Relaxed surfaces of La4Ir2O9 (P321)

Miller indices refer to the conventional cell with roughly a = 9.4 Å, c = 8.3 Å. A slab's termination, or an adsorbate's site, needn't be the most stable one. Unless it was free, the lattice is the bulk crystal's, which may come from another functional.

A (10-10) slab (12 Ir, 24 La and 54 O atoms), relaxed in r2SCAN with the first 36 atoms held:
90
Lattice="8.3621 0 0 0 9.4391 0 0 0 31.6733" pbc="T T F"
O 2.23 0.491 12.957
O 4.181 3.976 13.038
O 8.148 8.331 13.123
O 4.801 8.41 13.216
O 1.734 5.569 13.319
O 6.628 5.654 13.271
O 4.801 1.604 14.212
O 8.148 1.724 14.19
La 2.029 3.231 14.272
La 6.333 3.279 14.3
Ir 0.865 0 14.474
Ir 3.651 0 14.474
La 4.181 6.335 14.547
La 0 6.428 14.708
O 2.23 7.879 14.808
O 0.214 4.104 15.564
O 2.23 1.069 15.658
O 3.561 4.144 15.679
O 6.132 5.788 16.015
O 4.801 8.864 15.994
O 8.148 8.823 16.109
O 6.132 3.16 16.866
La 0 1.708 16.965
La 4.181 1.615 17.126
Ir 4.711 4.72 17.199
Ir 7.497 4.72 17.199
La 2.029 7.999 17.373
La 6.333 7.95 17.401
O 3.561 6.324 17.461
O 0.214 6.444 17.483
O 6.628 0.85 18.354
O 1.734 0.935 18.403
O 3.561 3.691 18.457
O 0.214 3.611 18.55
O 4.181 8.695 18.635
O 6.132 5.211 18.716
O 6.259 0.89 7.718
O 5.156 4.65 7.799
O 0.071 4.125 8.259
O 6.168 7.849 8.531
La 6.343 3.107 8.841
La 8.256 6.281 8.801
Ir 4.949 9.432 8.89
Ir 7.433 9.352 8.956
La 4.394 6.191 9.074
O 3.911 1.59 9.198
La 1.925 3.047 9.175
O 0.205 1.485 9.355
O 1.911 5.677 9.997
O 3.707 8.537 10.14
O 6.64 5.618 10.224
O 0.223 8.293 10.253
O 4.212 3.98 10.4
O 6.219 0.538 11.489
O 1.742 2.973 11.572
La 4.313 1.538 11.746
Ir 2.804 4.732 11.675
Ir 5.569 4.764 11.739
La 2.096 7.691 11.658
La 6.36 7.735 11.734
La 8.295 1.336 11.785
O 6.677 3.097 11.767
O 4.141 6.265 11.755
Ir 2.793 0.044 19.934
O 4.221 1.545 19.919
La 2.002 3.016 19.939
La 0.067 6.055 19.888
La 4.049 6.258 19.927
O 1.685 7.816 19.907
Ir 5.558 0.012 19.998
La 6.266 2.971 20.016
O 6.62 7.693 20.101
O 2.143 5.257 20.184
O 4.15 8.699 21.273
O 1.722 0.898 21.449
O 8.139 3.574 21.421
O 4.655 3.817 21.533
O 6.451 0.957 21.676
O 8.157 6.204 22.319
O 4.451 6.309 22.475
La 6.438 7.766 22.499
La 3.968 1.471 22.599
Ir 0.929 4.632 22.717
Ir 3.413 4.713 22.783
La 2.019 7.827 22.832
La 0.106 1.562 22.872
O 2.194 3.129 23.143
O 8.291 8.845 23.414
O 3.206 9.369 23.874
O 2.103 5.61 23.955

A (0001) slab (12 Ir, 24 La and 54 O atoms), relaxed in r2SCAN with the first 44 atoms held:
90
Lattice="9.4391 0 0 -4.7195 8.1745 0 0 0 31.4949" pbc="T T F"
O 5.749 1.467 12.246
O 3.115 2.463 12.246
O 5.295 4.245 12.246
Ir 0 5.45 12.336
La 3.23 0 12.866
O 7.951 0 12.866
O 0.744 1.289 12.866
La -1.615 2.797 12.866
La 3.104 5.377 12.866
O -3.976 6.886 12.866
Ir 4.72 2.725 13.396
O 0.575 3.929 13.486
O -1.604 5.712 13.486
O 1.029 6.708 13.486
Ir 0 0 14.258
O 4.228 1.207 14.817
O 6.279 3.058 14.817
O 3.651 3.909 14.817
La 6.51 0.028 15.018
La 1.489 2.523 15.018
La 6.16 5.624 15.018
O -0.85 1.57 15.313
O 3.785 6.653 15.313
O -2.935 8.126 15.313
Ir 4.72 2.725 16.182
O 0.616 3.814 16.833
O -1.724 5.734 16.833
O 1.108 6.801 16.833
La 3.417 0 17.047
La -1.708 2.959 17.047
La 3.011 5.216 17.047
O 5.828 1.374 17.261
O 2.995 2.441 17.261
O 5.336 4.36 17.261
Ir 0 5.45 17.912
O 1.785 0.049 18.781
O 8.504 1.521 18.781
O 3.87 6.604 18.781
La 1.44 2.551 19.076
La -3.231 5.652 19.076
La 1.79 8.146 19.076
O -1.069 4.266 19.278
O 1.56 5.116 19.278
O -0.491 6.967 19.278
O 2.558 1.807 8.212
Ir 4.179 2.635 8.619
O 0.68 3.822 8.615
O -1.688 5.633 8.562
O 1.146 6.804 8.594
La -1.776 3.179 8.741
La -1.128 7.884 8.671
La 2.943 5.252 8.759
O 5.866 1.66 9.022
O 5.368 4.243 8.99
Ir 0.046 5.424 9.639
O 8.556 1.523 10.317
O 3.901 6.676 10.289
O -2.898 8.138 10.409
La 1.54 2.41 10.483
La 6.549 0.067 10.668
La 6.175 5.651 10.71
O -1.11 4.241 10.933
O 1.633 5.081 10.941
O -0.449 7.027 10.945
Ir 0.012 0.009 11.458
Ir 0 0 19.784
Ir 0 5.45 20.719
O 5.826 1.432 20.848
O 3.047 2.413 20.848
O 5.286 4.329 20.848
O 0.661 1.43 21.076
O -3.812 6.887 21.076
O 3.151 8.032 21.076
La -1.489 2.948 21.414
La 2.911 5.411 21.414
La -1.422 7.99 21.414
Ir 4.72 2.725 21.931
O 0.738 4.042 21.956
O -1.588 5.515 21.956
O 0.851 6.792 21.956
Ir 0 0 22.394
La 6.446 0.417 23.143
O 4.155 1.158 23.127
La 1.858 2.384 23.143
O 6.359 3.019 23.127
O 3.645 3.997 23.127
La 5.855 5.374 23.143
O -0.832 1.51 23.374
O 3.828 6.699 23.374
O -2.996 8.14 23.374

A (02-21) slab (18 Ir, 36 La and 81 O atoms), relaxed in r2SCAN with the first 50 atoms held:
135
Lattice="9.4391 0 0 -4.7195 18.6151 0 0 0 26.6572" pbc="T T F"
O 5.211 10.047 11.492
O -3.115 12.908 11.493
La 6.022 7.513 11.597
O 6.324 2.118 11.702
O 5.211 4.979 11.703
O -0.616 16.893 11.936
La -1.44 14.323 12.087
O 0.85 5.265 12.246
La 1.615 2.528 12.275
O -0.744 11.835 12.276
Ir 4.72 3.036 12.442
O -1.785 9.049 12.403
O 3.691 12.47 12.388
La 2.929 9.348 12.463
La 1.708 16.325 12.611
O 1.069 0.131 12.737
Ir 0 10.018 12.822
O 3.611 7.102 12.926
La 7.95 4.582 12.973
O -2.995 15.905 12.983
O 0.935 14.135 13.141
Ir 4.72 16.999 13.201
O 4.144 1.335 13.303
O 3.16 4.166 13.366
O 1.488 11.269 13.433
La 6.209 11.269 13.433
O 3.16 18.372 13.501
O -0.575 2.588 13.564
Ir 4.72 5.539 13.666
O 0.935 8.403 13.726
O 6.444 6.633 13.884
O 3.611 15.436 13.941
La -1.489 17.956 13.894
Ir 0 12.52 14.045
O 5.788 3.792 14.13
La 1.708 6.213 14.256
Ir 0 0.887 14.425
La 2.929 13.19 14.404
O 3.691 10.068 14.479
O -1.785 13.489 14.464
La 6.335 1.395 14.592
O -0.744 10.703 14.591
O 0.85 17.273 14.62
La -1.44 8.216 14.78
O -0.616 5.645 14.93
O 1.604 1.805 15.165
O -4.228 17.56 15.164
La -3.417 15.025 15.269
O 6.324 9.631 15.374
O 5.211 12.491 15.375
O 0.916 13.342 7.434
O 5.02 1.984 8.023
O 0.881 16.083 8.13
La 1.126 18.598 8.127
O -0.38 9.083 8.433
La -1.279 6.956 8.612
Ir -0.031 14.278 8.565
O -1.09 4.383 8.681
O 7.672 1.302 8.809
La 2.934 2.278 8.813
O -3.985 15.825 8.796
O 4.154 4.431 9.046
La -3.157 13.626 8.987
Ir -0.205 2.488 9.117
La 1.775 8.878 9.095
O 5.794 11.193 9.144
O -0.944 18.056 9.218
O 6.453 8.272 9.301
La 3.254 15.661 9.343
Ir 4.822 9.393 9.529
O -0.82 12.636 9.45
La 6.123 3.483 9.608
O 0.884 6.746 9.591
O 1.373 3.778 9.688
O 0.839 0.872 9.838
O 3.934 13.551 9.821
O -1.476 15.231 9.77
La -1.475 10.414 10.038
O 3.231 10.719 9.961
Ir 0.129 16.47 10.008
O 3.719 7.774 10.146
La -2.955 17.306 10.311
O 1.719 17.676 10.259
Ir -0.036 5.048 10.365
La 2.981 5.579 10.617
O 1.411 14.951 10.717
Ir 4.694 11.923 10.752
O 3.571 2.411 10.922
O -0.647 3.211 10.886
O 7.766 6.162 10.872
O 0.859 9.825 10.962
La 1.718 12.574 10.957
La 8.059 0.651 11.183
O 4.151 16.789 11.231
O 4.029 5.785 15.612
O 8.309 1.649 15.882
La 3.142 3.345 15.915
La 1.706 9.908 15.872
O 0.873 12.722 15.902
O 4.152 0.732 15.995
Ir 4.675 10.634 16.123
O -1.682 16.506 16.061
O 1.314 7.6 16.18
La 3.081 17.109 16.445
La 6.338 5.294 16.453
Ir 0.067 17.514 16.518
O 1.616 4.996 16.644
La -1.447 12.137 16.806
Ir -0.034 6.086 16.91
O 3.87 14.928 16.901
O 5.561 3.071 17.028
O 3.83 8.991 17.044
O 3.272 11.872 16.962
La 1.666 0.288 17.114
O -1.7 7.285 17.091
O 6.253 0.213 17.157
O -0.59 9.609 17.298
O 0.983 15.811 17.286
Ir 4.878 13.187 17.381
O -1.138 4.505 17.528
O -2.847 14.236 17.507
La 3.048 6.801 17.585
O 5.825 11.352 17.699
Ir 4.589 1.398 17.783
La 6.098 8.828 17.846
La 1.861 13.681 17.755
La 7.782 2.106 17.885
O 2.791 2.233 17.983
O 4.34 18.606 17.959
O 5.242 6.707 18.073
La -1.177 15.572 18.261
O -0.919 18.117 18.257
Ir -0.203 8.019 18.422
O -0.305 13.42 18.421
O 0.654 8.19 19.896

A (02-21) slab (18 Ir, 36 La and 81 O atoms), relaxed in r2SCAN with the first 50 atoms held:
135
Lattice="9.4391 0 0 -4.7195 18.6151 0 0 0 26.6572" pbc="T T F"
O 5.211 10.047 11.492
O -3.115 12.908 11.493
La 6.022 7.513 11.597
O 6.324 2.118 11.702
O 5.211 4.979 11.703
O -0.616 16.893 11.936
La -1.44 14.323 12.087
O 0.85 5.265 12.246
La 1.615 2.528 12.275
O -0.744 11.835 12.276
Ir 4.72 3.036 12.442
O -1.785 9.049 12.403
O 3.691 12.47 12.388
La 2.929 9.348 12.463
La 1.708 16.325 12.611
O 1.069 0.131 12.737
Ir 0 10.018 12.822
O 3.611 7.102 12.926
La 7.95 4.582 12.973
O -2.995 15.905 12.983
O 0.935 14.135 13.141
Ir 4.72 16.999 13.201
O 4.144 1.335 13.303
O 3.16 4.166 13.366
O 1.488 11.269 13.433
La 6.209 11.269 13.433
O 3.16 18.372 13.501
O -0.575 2.588 13.564
Ir 4.72 5.539 13.666
O 0.935 8.403 13.726
O 6.444 6.633 13.884
O 3.611 15.436 13.941
La -1.489 17.956 13.894
Ir 0 12.52 14.045
O 5.788 3.792 14.13
La 1.708 6.213 14.256
Ir 0 0.887 14.425
La 2.929 13.19 14.404
O 3.691 10.068 14.479
O -1.785 13.489 14.464
La 6.335 1.395 14.592
O -0.744 10.703 14.591
O 0.85 17.273 14.62
La -1.44 8.216 14.78
O -0.616 5.645 14.93
O 1.604 1.805 15.165
O -4.228 17.56 15.164
La -3.417 15.025 15.269
O 6.324 9.631 15.374
O 5.211 12.491 15.375
O 0.891 13.35 7.41
O 5.024 1.987 8.024
O 0.879 16.085 8.128
La 1.127 18.6 8.126
O -0.382 9.085 8.434
La -1.281 6.961 8.611
Ir -0.036 14.281 8.559
O -1.089 4.382 8.679
O 7.673 1.302 8.809
La 2.937 2.282 8.811
O -3.987 15.827 8.796
O 4.155 4.432 9.046
La -3.16 13.622 8.988
Ir -0.203 2.488 9.116
La 1.778 8.881 9.092
O 5.79 11.196 9.136
O -0.943 18.061 9.216
O 6.457 8.275 9.307
La 3.252 15.658 9.343
O -0.824 12.641 9.447
Ir 4.815 9.395 9.513
La 6.127 3.489 9.604
O 0.882 6.746 9.591
O 1.375 3.778 9.689
O 0.841 0.872 9.839
O 3.932 13.552 9.821
O -1.475 15.232 9.768
La -1.482 10.411 10.039
O 3.229 10.724 9.951
Ir 0.129 16.472 10.007
O 3.715 7.777 10.147
La -2.953 17.306 10.304
O 1.721 17.677 10.258
Ir -0.036 5.047 10.364
La 2.978 5.585 10.614
Ir 4.693 11.921 10.749
O 1.405 14.95 10.716
O 3.572 2.413 10.924
O -0.646 3.209 10.885
O 7.762 6.156 10.87
O 0.859 9.831 10.96
La 1.716 12.568 10.963
La 8.06 0.651 11.179
O 4.151 16.789 11.235
O 4.033 5.783 15.609
O 8.308 1.641 15.881
La 3.14 3.354 15.928
La 1.709 9.909 15.877
O 0.876 12.724 15.901
O 4.153 0.734 15.995
Ir 4.677 10.633 16.124
O -1.681 16.509 16.059
O 1.316 7.603 16.175
La 6.341 5.305 16.464
La 3.084 17.114 16.465
Ir 0.068 17.516 16.518
O 1.623 5.003 16.65
La -1.442 12.124 16.813
Ir -0.032 6.095 16.913
O 3.873 14.928 16.9
O 5.566 3.07 17.029
O 3.833 8.992 17.046
O 3.273 11.873 16.963
La 1.67 0.287 17.12
O -1.703 7.296 17.08
O 6.253 0.216 17.159
O -0.595 9.638 17.316
O 0.986 15.813 17.289
Ir 4.881 13.186 17.381
O -1.138 4.505 17.535
O -2.846 14.236 17.507
La 3.04 6.814 17.6
O 5.826 11.352 17.699
Ir 4.591 1.399 17.783
La 1.864 13.68 17.756
La 7.786 2.127 17.883
La 6.108 8.827 17.853
O 2.789 2.232 17.986
O 4.344 18.605 17.961
O 5.238 6.707 18.079
La -1.176 15.568 18.26
O -0.917 18.118 18.257
Ir -0.176 8.038 18.42
O -0.302 13.421 18.422
O 0.764 8.193 19.85

A (10-12) slab (18 Ir, 36 La and 81 O atoms), relaxed in r2SCAN with the first 54 atoms held:
135
Lattice="9.4391 0 0 0 18.3633 0 0 0 28.072" pbc="T T F"
La 1.44 0.613 11.818
O 5.464 14.137 11.876
O 5.828 5.128 12.028
O 1.56 9.378 12.119
O 8.37 17.358 12.42
La 3.417 3.808 12.463
O 8.37 8.621 12.507
O 3.232 12.99 12.463
La 7.95 12.99 12.463
O 1.56 16.601 12.807
O 5.828 2.487 12.898
La 1.44 7.003 13.108
O 5.464 11.842 13.05
Ir 0 10.322 13.232
La 6.208 16.215 13.23
O 8.504 5.952 13.315
O 2.995 1.537 13.384
O 5.295 9.209 13.701
La 3.104 10.499 13.737
O 1.029 11.966 13.683
Ir 4.72 13.623 13.703
O 8.948 14.953 13.65
La 7.731 1.174 13.811
O 3.87 15.501 13.927
O 1.785 4.641 13.985
O 7.835 11.079 14.137
Ir 0 16.925 14.175
La 6.51 4.707 14.283
O 5.336 18.192 14.258
O 0.616 0.509 14.391
La 1.79 13.995 14.366
Ir 4.72 1.776 14.474
O 3.115 7.622 14.512
O 8.589 3.2 14.722
O 6.504 14.06 14.664
La 3.011 17.528 14.838
Ir 0 5.078 14.946
La 7.824 8.202 14.912
O 0.575 9.492 14.948
O 4.228 3.749 14.999
O 5.749 6.735 14.966
O 3.785 12.749 15.334
O 7.715 17.164 15.265
La 1.489 2.486 15.418
Ir 4.72 8.379 15.417
La 6.16 11.699 15.541
O 0.744 6.859 15.599
O 6.279 2.101 15.842
O 1.108 16.214 15.751
O 3.651 10.08 16.142
O 3.651 1.344 16.229
La 3.23 5.712 16.186
O 7.951 5.712 16.186
La 8.136 14.893 16.186
O 7.602 13.014 8.023
O 4.775 0.632 8.289
O 1.058 3.33 8.339
La 8.114 11.094 8.805
La 2.918 1.981 8.87
O 6.388 16.721 8.928
O 3.246 6.393 8.966
O 7.785 1.765 9.065
O 1.065 10.094 9.291
La 6.305 14.291 9.295
O 0.881 0.89 9.526
La 1.333 5.173 9.607
O 3.754 13.525 9.726
Ir 4.974 17.832 9.668
La 8.274 17.934 9.722
O 7.663 8.935 9.809
O 4.338 3.833 9.867
Ir 9.409 2.609 9.954
La 2.943 8.418 10.075
O 0.835 16.628 10.193
O 8.391 4.505 10.285
O 6.52 11.896 10.344
Ir 4.521 5.749 10.417
O 3.479 0.473 10.544
O 0.544 7.252 10.527
La 6.555 2.937 10.607
La 1.907 12.026 10.56
O 5.142 7.718 10.774
Ir 9.413 9.188 10.797
O 3.856 10.515 10.918
O 7.849 14.88 10.916
O 1.746 3.135 10.972
La 2.976 15.468 10.983
La 7.578 6.532 11.115
Ir 4.722 12.409 11.218
O 0.965 14.002 11.214
O 8.987 11.144 11.305
O 4.979 16.785 11.269
O 8.529 1.674 11.607
La 6.116 9.724 11.604
O 3.075 6.24 11.662
Ir 0.023 15.685 11.737
O 6.527 9.318 16.241
O 1.146 13.571 16.706
O 0.766 4.411 16.763
Ir 4.781 2.995 16.938
O 8.705 1.393 16.961
La 1.593 8.826 17.017
O 7.182 12.834 17.131
La 6.682 18.145 17.121
O 4.217 7.565 17.252
O 4.338 17.301 17.314
O 5.713 4.702 17.43
Ir 0.023 6.226 17.426
La 7.7 3.341 17.57
La 3.019 12.262 17.582
O 6.37 15.748 17.614
O 8.673 8.101 17.763
Ir 4.654 9.489 17.845
O 3.268 3.874 17.943
O 0.907 10.879 17.896
O 8.83 17.245 17.972
La 6.537 6.753 18.09
Ir 0.427 0.474 18.219
O 1.867 6.586 18.226
Ir 4.508 15.489 18.18
La 1.313 15.845 18.211
Ir 0.203 12.692 18.286
O 5.629 1.878 18.444
La 7.711 10.205 18.42
O 5.2 11.322 18.364
La 3.392 0.857 18.61
O 8.86 14.483 18.626
O 1.267 2.118 18.851
O 3.384 14.284 18.934
O 8.555 5.166 18.974
La 6.716 13.627 19.126
La 1.52 4.467 19.162
O 5.986 8.739 19.163
O 1.76 17.783 19.376
O 8.306 11.996 19.688
